Relaxed structures from a DFT study of F on C's site in SiC (P63mc)

They can include metastable forms and reference structures, such as a clean host or a free molecule. Learned potentials proposed many of the starting structures, and made any amorphous part.

A periodic cell (C47FSi48, charge +2, atomic moments summing to 0.4 μB), relaxed in r2SCAN:
96
Lattice="0 0 10.0772 9.2335 5.3309 0 0 10.6619 0" pbc="T T T"
Si 6.151 5.326 0
Si 1.543 7.992 0.007
Si 4.613 7.993 0.004
Si 6.155 10.665 0.004
Si 7.692 13.323 0.007
C 0.004 0.009 1.894
C 1.56 2.677 1.85
C 0 5.329 1.891
C 3.082 5.333 1.884
C 6.158 5.33 1.892
C 1.54 7.998 1.894
C 4.622 7.996 1.891
C 7.7 7.997 1.884
C 3.078 10.661 1.89
C 6.158 10.66 1.892
C 4.62 13.328 1.885
C 7.697 13.33 1.893
Si 0.023 1.797 2.281
Si 4.617 4.441 2.514
Si 7.688 4.441 2.513
Si 1.545 4.454 2.496
Si 0 7.109 2.518
Si 3.08 7.109 2.515
Si 6.152 7.101 2.507
Si 1.545 9.77 2.514
Si 4.618 9.772 2.518
Si 7.694 9.779 2.51
Si 3.09 12.436 2.495
Si 6.157 12.438 2.515
F 0.169 1.953 4.082
C 4.618 4.441 4.412
C 1.543 4.452 4.403
C 3.074 7.109 4.411
C 6.14 7.094 4.409
C 1.541 9.766 4.416
C 4.607 9.772 4.415
C 7.692 9.773 4.414
C 3.082 12.434 4.401
C 6.153 12.43 4.411
C 9.229 12.428 4.416
C 7.675 15.088 4.413
Si 3.1 5.35 5.043
Si 4.585 8.002 5.048
Si 6.132 10.673 5.049
Si 4.643 13.333 5.043
Si 7.686 13.295 5.049
Si 1.763 2.795 5.109
Si 6.147 5.321 5.053
Si 1.538 7.97 5.05
Si 3.078 10.655 5.05
Si 9.232 10.664 5.051
Si 7.438 8.125 5.158
Si 9.219 15.712 5.162
C 1.525 2.655 6.911
C 3.078 5.331 6.924
C 6.154 5.327 6.929
C 1.536 7.989 6.933
C 4.611 7.994 6.93
C 3.075 10.658 6.926
C 6.15 10.659 6.931
C 9.231 10.659 6.926
C 4.618 13.323 6.924
C 7.691 13.319 6.932
C 7.687 7.991 6.955
C 9.227 15.978 6.966
Si 3.101 3.565 7.56
Si 1.541 6.216 7.566
Si 4.615 6.219 7.566
Si 7.68 6.205 7.571
Si 3.073 8.878 7.567
Si 6.127 8.896 7.582
Si 9.229 8.898 7.557
Si 1.547 11.535 7.558
Si 4.616 11.55 7.565
Si 7.689 11.546 7.567
Si 6.157 14.209 7.566
Si 9.231 14.182 7.587
C 0.003 3.552 9.441
C 3.087 3.557 9.439
C 1.542 11.551 9.443
C 1.54 6.218 9.456
C 4.619 6.219 9.455
C 7.693 6.217 9.454
C 0.001 8.875 9.469
C 3.078 8.883 9.457
C 6.15 8.887 9.462
C 4.618 11.549 9.456
C 7.695 11.548 9.458
C 6.158 14.214 9.456
Si 1.556 2.673 10.034
Si 7.687 7.999 10.049
Si 0 5.333 10.074
Si 3.08 5.334 10.073
Si 0.001 10.653 10.053
Si 3.082 10.658 10.074
Si 4.622 13.325 10.073

A periodic cell (C47FSi48, charge +3), relaxed in HSE06:
96
Lattice="0 0 10.0772 9.2335 5.3309 0 0 10.6619 0" pbc="T T T"
Si 1.546 7.992 -0.001
Si 4.612 7.993 -0.001
Si 7.69 13.324 -0.001
C 1.545 2.669 1.888
C 4.615 2.666 1.888
C 0.001 5.331 1.89
C 3.078 5.328 1.887
C 6.156 5.33 1.891
C 1.538 7.997 1.888
C 4.619 7.996 1.888
C 7.691 7.999 1.891
C 0.001 10.657 1.892
C 3.078 10.661 1.891
C 6.157 10.66 1.888
C 7.696 13.328 1.888
Si 0.001 1.778 2.224
Si 4.614 4.44 2.513
Si 1.539 4.457 2.502
Si -0.001 7.109 2.513
Si 3.078 7.106 2.506
Si 6.142 7.1 2.502
Si 1.551 9.764 2.502
Si 4.618 9.771 2.513
Si 7.693 9.788 2.502
Si 3.091 12.431 2.502
Si 6.155 12.438 2.506
Si 7.682 15.096 2.502
F 0.018 1.802 4.389
C 1.534 4.444 4.405
C 4.622 4.445 4.412
C 7.69 4.446 4.405
C 0 7.101 4.412
C 3.079 7.106 4.404
C 6.159 7.101 4.405
C 1.545 9.775 4.405
C 4.611 9.775 4.412
C 7.7 9.776 4.405
C 3.075 12.432 4.405
C 6.154 12.439 4.404
Si 3.104 5.348 5.046
Si 1.545 7.962 5.047
Si 4.588 8.008 5.047
Si 6.131 10.681 5.046
Si 4.645 13.34 5.046
Si 7.69 13.293 5.047
Si 1.772 2.8 5.128
Si 0.001 5.34 5.054
Si 6.148 5.326 5.055
Si 7.454 8.137 5.132
Si 0.001 10.371 5.137
Si 3.087 10.657 5.055
C 0.001 0.007 6.927
C 1.532 2.66 6.925
C 0.001 5.334 6.926
C 3.08 5.332 6.926
C 6.154 5.328 6.927
C 1.541 7.993 6.926
C 4.616 7.995 6.926
C 7.703 7.992 6.925
C 3.082 10.659 6.927
C 6.155 10.663 6.926
C 4.62 13.327 6.926
C 7.694 13.325 6.926
Si 0.002 3.576 7.558
Si 3.107 3.569 7.574
Si 1.544 6.218 7.567
Si 4.617 6.221 7.567
Si 7.677 6.208 7.558
Si 0.002 8.85 7.577
Si 3.079 8.882 7.567
Si 6.129 8.901 7.575
Si 1.56 11.539 7.558
Si 7.694 11.549 7.567
Si 4.619 11.553 7.567
Si 6.158 14.213 7.567
C 0.002 3.555 9.443
C 7.696 6.219 9.443
C 1.542 11.55 9.444
C 3.084 3.557 9.455
C 1.541 6.219 9.454
C 4.62 6.22 9.455
C 0.002 8.881 9.457
C 3.08 8.885 9.455
C 6.154 8.887 9.456
C 4.618 11.55 9.454
C 7.696 11.55 9.454
C 6.158 14.216 9.455
Si 1.548 2.67 10.037
Si 7.688 8.001 10.038
Si 0.001 10.654 10.038
Si 0.001 5.337 10.072
Si 3.079 5.337 10.076
Si 6.151 5.327 10.073
Si 3.085 10.658 10.073
Si 6.156 10.668 10.076
Si 4.623 13.324 10.076

A periodic cell (C47FSi48, charge +2, net moment 1 μB), relaxed in HSE06:
96
Lattice="0 0 10.0772 9.2335 5.3309 0 0 10.6619 0" pbc="T T T"
Si 6.149 5.326 0.002
Si 1.544 7.992 0.004
Si 4.612 7.993 0.003
Si 6.155 10.666 0.004
Si 7.69 13.323 0.004
C 1.566 2.68 1.85
C 0.003 0.004 1.899
C 0 5.331 1.891
C 3.082 5.333 1.882
C 6.154 5.329 1.893
C 1.541 7.997 1.893
C 4.62 7.998 1.891
C 7.7 7.996 1.899
C 3.079 10.661 1.891
C 6.158 10.662 1.893
C 4.621 13.329 1.882
C 7.698 13.329 1.891
Si 0.031 1.794 2.28
Si 4.613 4.44 2.515
Si 7.684 4.438 2.51
Si 1.546 4.457 2.496
Si 0 7.11 2.518
Si 3.08 7.108 2.514
Si 6.147 7.1 2.51
Si 1.547 9.768 2.513
Si 4.619 9.772 2.518
Si 7.694 9.782 2.513
Si 3.095 12.437 2.496
Si 6.157 12.439 2.514
F 0.271 1.935 4.116
C 4.611 4.438 4.412
C 7.667 4.428 4.41
C 1.54 4.455 4.399
C 3.072 7.111 4.41
C 6.131 7.089 4.409
C 1.538 9.774 4.415
C 4.609 9.771 4.415
C 7.695 9.771 4.415
C 3.089 12.432 4.399
C 6.155 12.43 4.41
C 9.229 12.432 4.414
Si 3.093 5.349 5.04
Si 1.536 7.974 5.049
Si 4.585 8.003 5.048
Si 6.135 10.67 5.049
Si 4.64 13.329 5.04
Si 7.686 13.295 5.048
Si 1.738 2.78 5.084
Si 6.137 5.319 5.053
Si 3.082 10.656 5.051
Si 9.232 10.666 5.051
Si 7.445 8.111 5.158
Si 9.209 15.718 5.158
C 1.519 2.653 6.902
C 3.074 5.331 6.922
C 6.151 5.327 6.929
C 1.536 7.993 6.932
C 4.611 7.992 6.93
C 3.076 10.659 6.928
C 6.153 10.659 6.932
C 9.231 10.66 6.928
C 4.616 13.322 6.922
C 7.689 13.323 6.931
C 7.683 7.991 6.965
C 9.224 15.983 6.965
Si 3.095 3.562 7.553
Si 1.539 6.218 7.565
Si 4.612 6.218 7.565
Si 7.676 6.207 7.578
Si 3.075 8.88 7.567
Si 6.127 8.896 7.584
Si 9.228 8.897 7.559
Si 1.548 11.538 7.559
Si 4.616 11.549 7.565
Si 7.69 11.548 7.567
Si 6.153 14.21 7.565
Si 9.23 14.183 7.585
C 1.54 0.889 9.446
C 0.002 3.553 9.446
C 3.086 3.558 9.435
C 1.539 6.219 9.455
C 4.618 6.22 9.454
C 7.691 6.216 9.461
C 0.001 8.877 9.468
C 3.078 8.886 9.457
C 6.15 8.888 9.468
C 4.617 11.55 9.455
C 7.696 11.548 9.457
C 6.158 14.215 9.455
Si 1.555 2.674 10.033
Si 0 5.333 10.074
Si 3.079 5.334 10.069
Si 7.689 7.998 10.056
Si 0 10.655 10.056
Si 3.081 10.66 10.074
Si 4.621 13.326 10.07

A periodic cell (C47FSi48, charge +1), relaxed in HSE06:
96
Lattice="0 0 10.0772 9.2335 5.3309 0 0 10.6619 0" pbc="T T T"
Si 6.145 5.324 0.011
Si 1.539 7.994 0.014
Si 4.611 7.995 0.011
Si 3.077 10.659 -0.001
Si 6.155 10.661 0.015
Si 9.232 10.661 -0.001
Si 7.692 13.32 0.011
C 1.599 2.699 1.787
C 0.004 0.014 1.9
C 3.088 5.343 1.88
C 6.152 5.326 1.896
C 1.538 8.006 1.905
C 4.625 7.997 1.896
C 7.707 7.991 1.896
C 3.077 10.66 1.894
C 6.165 10.654 1.906
C 9.232 10.66 1.894
C 4.632 13.328 1.881
C 7.699 13.331 1.896
Si 0.062 1.814 2.245
Si 4.614 4.44 2.52
Si 7.68 4.443 2.532
Si 1.555 4.463 2.486
Si 3.079 7.12 2.524
Si 6.15 7.092 2.53
Si 1.533 9.784 2.543
Si 4.618 9.769 2.527
Si 7.702 9.761 2.543
Si 3.103 12.44 2.485
Si 6.167 12.431 2.525
Si 9.232 12.441 2.527
F 0.507 2.106 3.917
C 4.59 4.425 4.415
C 1.56 4.478 4.397
C 3.048 7.143 4.417
C 6.087 7.072 4.42
C 7.716 9.664 4.442
C 1.457 9.845 4.441
C 4.596 9.766 4.42
C 3.113 12.436 4.395
C 6.168 12.392 4.418
C 9.218 12.423 4.42
C 7.632 15.059 4.421
Si 6.114 5.304 5.044
Si 3.085 5.374 5.037
Si 1.497 8.025 5.049
Si 4.583 8 5.048
Si 6.16 10.611 5.05
Si 9.222 10.642 5.045
Si 3.055 10.659 5.045
Si 4.654 13.309 5.037
Si 7.681 13.294 5.048
Si 1.761 2.795 5.061
Si 9.068 5.331 5.147
Si 7.609 7.852 5.148
C 1.512 2.649 6.885
C 3.071 5.337 6.919
C 6.144 5.322 6.933
C 1.524 7.996 6.934
C 4.604 7.995 6.935
C 6.15 10.647 6.935
C 3.069 10.658 6.927
C 9.228 10.654 6.927
C 4.619 13.315 6.919
C 7.688 13.313 6.935
C 7.66 7.981 6.999
C 9.204 15.966 7
Si 3.096 3.563 7.534
Si 1.531 6.219 7.562
Si 4.612 6.221 7.564
Si 7.671 6.203 7.604
Si 3.065 8.879 7.566
Si 6.131 8.885 7.587
Si 9.21 8.886 7.553
Si 1.529 11.526 7.552
Si 4.614 11.54 7.562
Si 7.686 11.54 7.567
Si 6.156 14.208 7.565
Si 9.223 14.191 7.588
C 1.539 0.89 9.442
C 0.003 3.55 9.443
C 3.1 3.565 9.41
C 1.538 6.219 9.458
C 4.619 6.223 9.455
C 7.683 6.211 9.482
C 3.074 8.884 9.461
C 6.145 8.888 9.476
C 4.617 11.548 9.458
C 7.693 11.544 9.461
C 6.16 14.213 9.456
C 9.232 14.203 9.477
Si 1.573 2.683 10.003
Si 3.083 5.338 10.067
Si 7.684 7.996 10.059
Si 4.626 13.326 10.067
Si 9.229 15.982 10.061

A periodic cell (C47FSi48, net moment 1 μB), relaxed in HSE06:
96
Lattice="0 0 10.0772 9.2335 5.3309 0 0 10.6619 0" pbc="T T T"
C 1.613 2.709 1.812
C 0 5.324 1.881
C 3.088 5.347 1.867
C 6.151 5.33 1.879
C 1.535 8.007 1.889
C 4.612 8.002 1.876
C 7.659 8.011 1.875
C 3.07 10.668 1.882
C 6.161 10.657 1.889
C 4.635 13.33 1.867
C 7.696 13.324 1.876
C 9.226 15.958 1.874
Si 0.028 1.795 1.988
Si 4.613 4.442 2.505
Si 7.679 4.433 2.512
Si 1.56 4.46 2.489
Si 3.073 7.124 2.504
Si 6.138 7.103 2.512
Si 1.522 9.787 2.529
Si 4.614 9.773 2.508
Si 7.696 9.756 2.529
Si 6.167 12.43 2.504
Si 9.23 12.438 2.509
Si 3.103 12.45 2.489
F 0.6 2.12 4.064
C 4.593 4.43 4.401
C 1.58 4.504 4.393
C 6.078 7.074 4.4
C 3.05 7.16 4.4
C 7.728 9.655 4.425
C 4.599 9.772 4.402
C 1.452 9.864 4.425
C 3.151 12.445 4.393
C 6.185 12.391 4.4
C 9.223 12.426 4.403
C 7.625 15.057 4.4
Si 1.774 2.801 5.033
Si 6.114 5.309 5.025
Si 3.092 5.39 5.023
Si 1.496 8.041 5.029
Si 4.587 8.008 5.029
Si 6.172 10.606 5.028
Si 9.232 10.641 5.028
Si 3.057 10.672 5.029
Si 4.674 13.312 5.022
Si 7.69 13.299 5.029
Si 9.041 5.374 5.106
Si 7.634 7.811 5.106
C 1.528 2.658 6.868
C 3.078 5.345 6.907
C 6.148 5.328 6.914
C 1.527 7.999 6.915
C 4.605 8.001 6.917
C 3.071 10.662 6.91
C 6.152 10.652 6.914
C 9.23 10.657 6.909
C 4.628 13.322 6.907
C 7.69 13.317 6.917
C 7.668 7.985 6.967
C 9.208 15.977 6.966
Si 3.095 3.565 7.526
Si 1.533 6.221 7.545
Si 4.617 6.226 7.55
Si 3.067 8.885 7.549
Si 9.218 8.887 7.534
Si 1.531 11.535 7.534
Si 4.615 11.545 7.545
Si 7.689 11.542 7.549
Si 6.16 14.215 7.549
Si 7.678 6.211 7.584
Si 6.14 8.887 7.562
Si 9.226 14.202 7.562
C 0.002 3.562 9.42
C 3.099 3.567 9.402
C 1.537 6.221 9.441
C 4.619 6.226 9.44
C 3.071 8.888 9.443
C 6.138 8.894 9.445
C 1.547 11.55 9.421
C 4.617 11.549 9.441
C 7.693 11.545 9.442
C 6.161 14.217 9.44
C 9.231 14.198 9.445
C 7.673 6.21 9.454
Si 1.552 2.675 10.013
Si 9.227 5.335 10.048
Si 7.693 7.992 10.049
Si 3.08 5.34 10.054
Si 6.148 5.328 10.07
Si 1.535 7.998 10.074
Si 4.61 8 10.068
Si 3.074 10.663 10.061
Si 6.154 10.66 10.075
Si 9.231 10.659 10.061
Si 4.624 13.327 10.054
Si 7.692 13.322 10.068

A periodic cell (C47FSi48, charge -1), relaxed in HSE06:
96
Lattice="0 0 10.0772 9.2335 5.3309 0 0 10.6619 0" pbc="T T T"
Si 0.024 0.034 0.003
Si 4.62 8.025 0.006
Si 7.729 8.015 0.024
Si 6.169 10.694 0.006
C 1.649 2.743 1.785
C 0.045 0.071 1.92
C 4.667 2.704 1.854
C 0.016 5.354 1.861
C 3.116 5.375 1.854
C 6.179 5.372 1.882
C 1.561 8.027 1.878
C 4.643 8.03 1.889
C 7.769 8.014 1.941
C 3.105 10.693 1.857
C 6.183 10.691 1.893
C 7.723 13.37 1.878
Si 1.58 4.496 2.466
Si 4.642 4.475 2.503
Si 7.724 4.493 2.52
Si 0.019 7.13 2.503
Si 3.093 7.143 2.521
Si 6.181 7.142 2.528
Si 1.565 9.81 2.511
Si 4.633 9.807 2.512
Si 7.72 9.793 2.524
Si 3.139 12.472 2.465
Si 6.193 12.473 2.519
Si 0.198 1.882 2.557
C 7.625 4.441 4.385
C 1.554 4.481 4.356
C 4.614 4.459 4.395
C 3.035 7.129 4.411
C 6.053 7.137 4.418
C 1.591 9.802 4.376
C 4.612 9.796 4.407
C 7.699 9.759 4.425
C 6.178 12.441 4.408
C 9.225 12.411 4.381
C 3.134 12.456 4.356
Si 1.554 2.666 4.814
F 8.558 6.925 4.879
Si 4.648 2.684 5.012
Si 0.014 5.332 5.021
Si 3.078 5.358 5.011
Si 6.136 5.351 5.032
Si 4.539 8.026 5.038
Si 3.081 10.697 5.017
Si 6.147 10.686 5.038
Si 1.466 8.033 5.068
Si 7.739 13.343 5.062
Si 7.434 8.08 5.163
Si 9.221 15.38 5.276
C 1.493 2.666 6.784
C 4.614 2.683 6.896
C 0.001 5.349 6.912
C 3.076 5.346 6.895
C 6.153 5.356 6.922
C 4.601 8.026 6.929
C 3.07 10.685 6.91
C 6.142 10.68 6.928
C 9.213 5.363 7.007
C 1.562 7.99 6.954
C 7.626 8.047 6.989
C 7.662 13.321 6.951
Si 1.524 0.921 7.517
Si 3.058 3.562 7.465
Si 6.153 3.57 7.548
Si 4.608 6.245 7.541
Si 9.224 8.897 7.515
Si 4.61 11.579 7.541
Si 9.229 14.212 7.515
Si 1.55 6.229 7.552
Si 7.684 6.25 7.581
Si 3.069 8.902 7.558
Si 6.115 8.925 7.602
Si 7.686 11.566 7.556
C 1.559 0.925 9.421
C 0.019 3.57 9.419
C 3.099 3.584 9.372
C 6.173 3.588 9.442
C 1.549 6.237 9.444
C 4.629 6.254 9.436
C 4.634 11.578 9.436
C 7.706 11.569 9.448
C 7.703 6.248 9.472
C 0.015 8.908 9.456
C 3.089 8.916 9.45
C 6.167 8.912 9.49
Si 1.578 2.702 10.012
Si 4.634 2.699 10.039
Si 3.094 5.355 10.04
Si 0.011 5.347 10.053
Si 6.164 5.362 10.073
Si 1.544 8.023 10.068
Si 3.091 10.694 10.052
Si 7.717 13.358 10.067

A periodic cell (C47FSi48, charge +3), relaxed in DD-RSH-CAM:
96
Lattice="0 0 10.0772 9.2335 5.3309 0 0 10.6619 0" pbc="T T T"
C 1.548 2.67 1.89
C 4.616 2.666 1.886
C 0 5.331 1.89
C 3.079 5.33 1.886
C 6.156 5.33 1.889
C 1.538 7.996 1.886
C 4.618 7.996 1.886
C 7.687 8 1.894
C 0 10.653 1.895
C 3.078 10.661 1.89
C 6.155 10.66 1.886
C 7.696 13.327 1.886
Si 0.001 1.778 2.229
Si 4.614 4.44 2.511
Si 1.54 4.458 2.502
Si 3.077 7.107 2.505
Si 6.14 7.099 2.502
Si 1.552 9.763 2.501
Si 4.618 9.771 2.512
Si 7.692 9.789 2.502
Si 3.092 12.431 2.501
Si 6.154 12.438 2.505
Si 9.232 12.44 2.512
Si 7.68 15.094 2.502
F 0.016 1.802 4.387
C 1.532 4.445 4.403
C 4.621 4.444 4.409
C 7.687 4.446 4.403
C 0 7.103 4.41
C 3.079 7.106 4.403
C 6.157 7.098 4.403
C 1.548 9.776 4.402
C 4.613 9.775 4.41
C 7.702 9.779 4.403
C 3.076 12.43 4.403
C 6.154 12.44 4.403
Si 3.103 5.346 5.047
Si 1.544 7.965 5.047
Si 4.59 8.008 5.048
Si 6.133 10.68 5.047
Si 4.642 13.34 5.046
Si 7.692 13.296 5.048
Si 1.769 2.798 5.129
Si 0.001 5.342 5.055
Si 6.146 5.325 5.055
Si 7.456 8.135 5.133
Si 0.001 10.375 5.138
Si 3.089 10.656 5.054
C 0.002 0.01 6.932
C 1.53 2.659 6.93
C 0.001 5.335 6.927
C 3.079 5.332 6.926
C 6.152 5.328 6.927
C 1.541 7.994 6.926
C 4.616 7.995 6.926
C 7.706 7.99 6.93
C 3.083 10.659 6.926
C 6.157 10.663 6.925
C 4.62 13.326 6.926
C 7.694 13.325 6.926
Si 0.003 3.577 7.562
Si 3.106 3.568 7.573
Si 1.544 6.219 7.566
Si 4.616 6.221 7.566
Si 7.676 6.207 7.562
Si 0.002 8.852 7.575
Si 3.079 8.882 7.566
Si 6.131 8.9 7.574
Si 1.562 11.539 7.562
Si 7.694 11.55 7.566
Si 4.62 11.552 7.565
Si 6.158 14.213 7.566
C 0.003 3.555 9.448
C 7.696 6.219 9.448
C 1.543 11.55 9.447
C 3.084 3.557 9.455
C 1.542 6.219 9.453
C 4.619 6.22 9.454
C 0.003 8.881 9.458
C 3.08 8.886 9.454
C 6.155 8.887 9.457
C 4.619 11.551 9.453
C 7.697 11.55 9.454
C 6.158 14.216 9.453
Si 1.548 2.67 10.041
Si 7.69 8 10.042
Si 0.002 10.655 10.042
Si 0.002 5.338 10.073
Si 3.079 5.337 10.075
Si 6.15 5.327 10.073
Si 1.546 7.992 10.076
Si 4.612 7.993 10.075
Si 3.086 10.658 10.073
Si 6.157 10.669 10.075
Si 4.624 13.324 10.075
Si 7.69 13.323 10.075

A periodic cell (C47FSi48, charge +2, net moment 1 μB), relaxed in DD-RSH-CAM:
96
Lattice="0 0 10.0772 9.2335 5.3309 0 0 10.6619 0" pbc="T T T"
Si 6.15 5.327 0.001
Si 1.542 7.991 0.005
Si 4.61 7.995 0.004
Si 6.153 10.666 0.005
Si 7.69 13.321 0.004
C 1.572 2.684 1.846
C 0.006 0.009 1.903
C 4.623 2.669 1.882
C -0.001 5.331 1.891
C 3.085 5.334 1.883
C 6.157 5.331 1.894
C 1.538 7.998 1.894
C 4.622 7.997 1.893
C 7.706 7.996 1.903
C 3.078 10.66 1.891
C 6.157 10.659 1.894
C 7.698 13.331 1.893
Si 0.041 1.8 2.304
Si 4.617 4.442 2.515
Si 7.687 4.441 2.511
Si 1.547 4.46 2.494
Si 3.079 7.11 2.512
Si 6.151 7.101 2.511
Si 1.545 9.768 2.513
Si 4.617 9.771 2.519
Si 7.694 9.781 2.514
Si 3.097 12.436 2.494
Si 6.158 12.437 2.512
Si 9.232 12.439 2.518
F 0.31 1.956 4.078
C 4.613 4.439 4.412
C 7.664 4.427 4.409
C 1.541 4.454 4.397
C 3.07 7.11 4.41
C 6.127 7.087 4.409
C 1.535 9.775 4.415
C 4.606 9.77 4.415
C 7.695 9.768 4.415
C 3.09 12.433 4.397
C 6.153 12.429 4.409
C 9.225 12.429 4.415
Si 3.092 5.346 5.04
Si 1.532 7.973 5.05
Si 4.584 8.003 5.049
Si 3.078 10.659 5.05
Si 6.132 10.667 5.05
Si 9.232 10.662 5.05
Si 4.637 13.33 5.04
Si 7.685 13.294 5.049
Si 1.723 2.771 5.07
Si 6.137 5.319 5.054
Si 7.445 8.105 5.16
Si 9.204 15.721 5.16
C 1.517 2.652 6.896
C 3.075 5.332 6.922
C 6.15 5.326 6.932
C 1.533 7.99 6.933
C 4.607 7.995 6.932
C 3.074 10.659 6.927
C 6.148 10.658 6.933
C 9.23 10.659 6.927
C 4.617 13.322 6.922
C 7.689 13.318 6.932
C 7.682 7.991 6.968
C 9.223 15.983 6.968
Si 3.094 3.562 7.549
Si 1.538 6.214 7.565
Si 4.613 6.219 7.565
Si 7.675 6.206 7.579
Si 3.07 8.881 7.567
Si 6.125 8.895 7.586
Si 9.228 8.896 7.558
Si 1.547 11.538 7.558
Si 4.613 11.55 7.565
Si 7.689 11.543 7.567
Si 6.155 14.21 7.565
Si 9.229 14.182 7.586
C 1.541 0.891 9.445
C 0.005 3.553 9.445
C 3.088 3.559 9.432
C 1.54 6.218 9.456
C 4.62 6.222 9.455
C 7.693 6.217 9.463
C 0.001 8.879 9.471
C 3.076 8.884 9.457
C 6.152 8.887 9.471
C 7.694 11.547 9.457
C 4.616 11.55 9.456
C 6.16 14.216 9.455
Si 1.558 2.675 10.032
Si 0 5.334 10.073
Si 3.081 5.336 10.069
Si 7.693 7.998 10.059
Si 0.002 10.658 10.059
Si 3.081 10.659 10.073
Si 4.623 13.326 10.069

A periodic cell (C47FSi48, charge +1), relaxed in DD-RSH-CAM:
96
Lattice="0 0 10.0772 9.2335 5.3309 0 0 10.6619 0" pbc="T T T"
Si 6.146 5.324 0.011
Si 1.539 7.995 0.014
Si 4.612 7.995 0.011
Si 6.155 10.661 0.014
Si 7.692 13.321 0.011
C 1.599 2.699 1.788
C 0.004 0.015 1.902
C -0.001 5.33 1.894
C 3.087 5.342 1.88
C 6.151 5.326 1.896
C 1.539 8.006 1.905
C 4.625 7.997 1.896
C 7.709 7.991 1.898
C 3.078 10.66 1.893
C 6.165 10.655 1.905
C 4.632 13.328 1.881
C 7.699 13.332 1.897
Si 0.063 1.815 2.255
Si 4.614 4.44 2.52
Si 7.68 4.444 2.532
Si 1.554 4.463 2.486
Si 3.079 7.12 2.524
Si 6.151 7.092 2.53
Si 1.534 9.784 2.542
Si 4.619 9.769 2.527
Si 7.702 9.761 2.542
Si 3.102 12.44 2.485
Si 6.167 12.432 2.525
Si 9.232 12.441 2.527
F 0.508 2.106 3.916
C 4.59 4.425 4.416
C 1.558 4.476 4.397
C 3.048 7.142 4.417
C 6.087 7.072 4.42
C 7.715 9.667 4.441
C 1.46 9.843 4.44
C 4.597 9.765 4.42
C 3.11 12.435 4.395
C 6.167 12.393 4.418
C 9.217 12.424 4.42
C 7.632 15.059 4.421
Si 6.114 5.304 5.044
Si 3.083 5.372 5.036
Si 1.498 8.024 5.049
Si 4.583 7.999 5.047
Si 6.158 10.612 5.05
Si 9.222 10.643 5.045
Si 3.056 10.659 5.046
Si 4.652 13.309 5.036
Si 7.681 13.294 5.048
Si 1.753 2.79 5.057
Si 9.072 5.327 5.146
Si 7.608 7.858 5.147
C 1.511 2.648 6.883
C 3.07 5.337 6.919
C 6.144 5.322 6.933
C 1.524 7.996 6.934
C 4.604 7.995 6.935
C 6.15 10.647 6.935
C 3.069 10.658 6.928
C 9.227 10.654 6.927
C 4.619 13.315 6.919
C 7.687 13.314 6.935
C 7.66 7.981 6.999
C 9.205 15.967 6.999
Si 3.095 3.562 7.533
Si 1.531 6.219 7.562
Si 4.612 6.221 7.564
Si 7.671 6.203 7.604
Si 3.066 8.879 7.566
Si 6.132 8.885 7.587
Si 9.21 8.887 7.553
Si 1.529 11.525 7.552
Si 4.613 11.54 7.562
Si 7.686 11.541 7.567
Si 6.155 14.208 7.565
Si 9.223 14.192 7.588
C 1.539 0.891 9.442
C 0.004 3.55 9.443
C 3.1 3.565 9.41
C 1.539 6.219 9.458
C 4.619 6.223 9.455
C 7.684 6.211 9.482
C 3.074 8.884 9.461
C 6.145 8.888 9.476
C 4.618 11.548 9.458
C 7.693 11.545 9.462
C 6.16 14.213 9.456
C 9.232 14.204 9.477
Si 1.573 2.683 10.004
Si 3.083 5.338 10.066
Si 7.684 7.996 10.061
Si 3.077 10.659 10.076
Si 9.232 10.661 10.076
Si 4.626 13.326 10.067
Si 9.229 15.983 10.062

A periodic cell (C47FSi48, net moment 1 μB), relaxed in DD-RSH-CAM:
96
Lattice="0 0 10.0772 9.2335 5.3309 0 0 10.6619 0" pbc="T T T"
C 1.611 2.709 1.816
C 3.087 5.347 1.866
C 6.151 5.33 1.878
C 1.534 8.009 1.887
C 4.614 8 1.873
C 7.661 8.009 1.876
C 3.072 10.666 1.88
C 6.162 10.654 1.887
C 9.232 10.657 1.88
C 4.634 13.33 1.866
C 7.695 13.325 1.874
C 9.227 15.959 1.877
Si 0.028 1.795 2.003
Si 4.612 4.442 2.503
Si 7.679 4.433 2.512
Si 1.557 4.462 2.488
Si 3.073 7.125 2.501
Si 6.139 7.101 2.512
Si 1.523 9.789 2.529
Si 4.615 9.771 2.508
Si 7.698 9.755 2.529
Si 3.102 12.448 2.488
Si 6.166 12.428 2.501
Si 9.23 12.441 2.508
F 0.614 2.13 4.079
C 4.593 4.43 4.4
C 1.579 4.505 4.392
C 6.077 7.072 4.4
C 3.051 7.159 4.397
C 7.729 9.658 4.425
C 4.601 9.771 4.402
C 1.455 9.864 4.425
C 3.152 12.445 4.392
C 6.183 12.392 4.397
C 9.223 12.428 4.402
C 7.625 15.055 4.4
Si 1.77 2.8 5.028
Si 6.114 5.307 5.025
Si 3.091 5.389 5.022
Si 1.498 8.04 5.029
Si 4.587 8.007 5.028
Si 6.171 10.607 5.029
Si 9.232 10.643 5.028
Si 3.06 10.673 5.027
Si 4.673 13.312 5.023
Si 7.688 13.297 5.029
Si 9.043 5.37 5.108
Si 7.631 7.814 5.108
C 1.527 2.66 6.867
C 3.075 5.343 6.907
C 6.143 5.324 6.915
C 1.528 8.003 6.914
C 4.605 7.998 6.917
C 3.074 10.662 6.909
C 6.154 10.651 6.914
C 9.231 10.66 6.909
C 4.625 13.32 6.907
C 7.689 13.318 6.917
C 9.208 5.315 6.97
C 7.667 7.984 6.97
Si 3.096 3.565 7.528
Si 1.533 6.225 7.545
Si 3.069 8.886 7.549
Si 9.217 8.889 7.531
Si 1.534 11.536 7.531
Si 4.618 11.544 7.545
Si 7.69 11.543 7.549
Si 4.614 6.224 7.55
Si 7.673 6.207 7.582
Si 6.138 8.887 7.563
Si 6.157 14.211 7.55
Si 9.225 14.201 7.563
C 0.002 3.565 9.419
C 3.091 3.563 9.406
C 1.538 6.225 9.441
C 4.616 6.225 9.441
C 3.072 8.887 9.443
C 6.145 8.889 9.445
C 1.548 11.549 9.419
C 4.619 11.549 9.441
C 7.692 11.547 9.443
C 6.16 14.214 9.441
C 9.231 14.206 9.445
C 7.672 6.207 9.453
Si 1.546 2.672 10.017
Si 7.698 7.989 10.05
Si 3.078 5.338 10.053
Si 6.145 5.326 10.069
Si 9.227 5.34 10.05
Si 1.534 8.002 10.073
Si 4.612 8 10.066
Si 3.075 10.662 10.059
Si 6.156 10.656 10.072
Si 9.232 10.662 10.06
Si 4.621 13.326 10.052
Si 7.695 13.324 10.066
